Relaxed structures: La3O4At

In La3O4At, every At atom was replaced by Cl, Br or I. Each began in the structure of La3O4At, and the atoms and the lattice relaxed within its symmetry.

La3O4At (P4/mmm), relaxed in SG4 (VASP):
{"group": "P4/mmm", "cell": {"a": 4.112, "c": 9.741}, "sites": [["At", "1b", 0, 0, 0.5], ["La", "1a", 0, 0, 0], ["La", "2h", 0.5, 0.5, 0.2524], ["O", "4i", 0, 0.5, 0.1496]]}

La3O4At (P4/mmm), relaxed in r2SCAN+D3(BJ)-ATM (our DFT code):
{"group": "P4/mmm", "cell": {"a": 4.15, "c": 9.859}, "sites": [["At", "1b", 0, 0, 0.5], ["La", "1a", 0, 0, 0], ["La", "2h", 0.5, 0.5, 0.2508], ["O", "4i", 0, 0.5, 0.1492]]}

La3O4Cl (P4/mmm), relaxed in PBEsol (our DFT code):
{"group": "P4/mmm", "cell": {"a": 4.041, "c": 9.241}, "sites": [["Cl", "1b", 0, 0, 0.5], ["La", "1a", 0, 0, 0], ["La", "2h", 0.5, 0.5, 0.2724], ["O", "4i", 0, 0.5, 0.1596]]}

La3O4Cl (P4/mmm), relaxed in SG4 (VASP):
{"group": "P4/mmm", "cell": {"a": 4.04, "c": 9.254}, "sites": [["Cl", "1b", 0, 0, 0.5], ["La", "1a", 0, 0, 0], ["La", "2h", 0.5, 0.5, 0.2714], ["O", "4i", 0, 0.5, 0.1592]]}

La3O4Br (P4/mmm), relaxed in SG4 (VASP):
{"group": "P4/mmm", "cell": {"a": 4.062, "c": 9.391}, "sites": [["Br", "1b", 0, 0, 0.5], ["La", "1a", 0, 0, 0], ["La", "2h", 0.5, 0.5, 0.2658], ["O", "4i", 0, 0.5, 0.1564]]}

La3O4I (P4/mmm), relaxed in PBEsol (our DFT code):
{"group": "P4/mmm", "cell": {"a": 4.1, "c": 9.639}, "sites": [["I", "1b", 0, 0, 0.5], ["La", "1a", 0, 0, 0], ["La", "2h", 0.5, 0.5, 0.2566], ["O", "4i", 0, 0.5, 0.1516]]}

La3O4I (P4/mmm), relaxed in SG4 (VASP):
{"group": "P4/mmm", "cell": {"a": 4.097, "c": 9.616}, "sites": [["I", "1b", 0, 0, 0.5], ["La", "1a", 0, 0, 0], ["La", "2h", 0.5, 0.5, 0.2568], ["O", "4i", 0, 0.5, 0.1519]]}

La3O4I (P4/mmm), relaxed in r2SCAN+D3(BJ)-ATM (our DFT code):
{"group": "P4/mmm", "cell": {"a": 4.134, "c": 9.724}, "sites": [["I", "1b", 0, 0, 0.5], ["La", "1a", 0, 0, 0], ["La", "2h", 0.5, 0.5, 0.2554], ["O", "4i", 0, 0.5, 0.1515]]}

La3O4I (P4/mmm), held on the lattice of La3O4At, relaxed in r2SCAN (our DFT code):
{"group": "P4/mmm", "cell": {"a": 4.161, "c": 9.944}, "sites": [["I", "1b", 0, 0, 0.5], ["La", "1a", 0, 0, 0], ["La", "2h", 0.5, 0.5, 0.2501], ["O", "4i", 0, 0.5, 0.1488]]}

La3O4I (P4/mmm), held on the lattice of La3O4At, relaxed in PBEsol (our DFT code):
{"group": "P4/mmm", "cell": {"a": 4.116, "c": 9.768}, "sites": [["I", "1b", 0, 0, 0.5], ["La", "1a", 0, 0, 0], ["La", "2h", 0.5, 0.5, 0.2532], ["O", "4i", 0, 0.5, 0.1498]]}

La3O4I (P4/mmm), held on the lattice of La3O4At, relaxed in SG4 (VASP):
{"group": "P4/mmm", "cell": {"a": 4.112, "c": 9.741}, "sites": [["I", "1b", 0, 0, 0.5], ["La", "1a", 0, 0, 0], ["La", "2h", 0.5, 0.5, 0.2536], ["O", "4i", 0, 0.5, 0.1503]]}
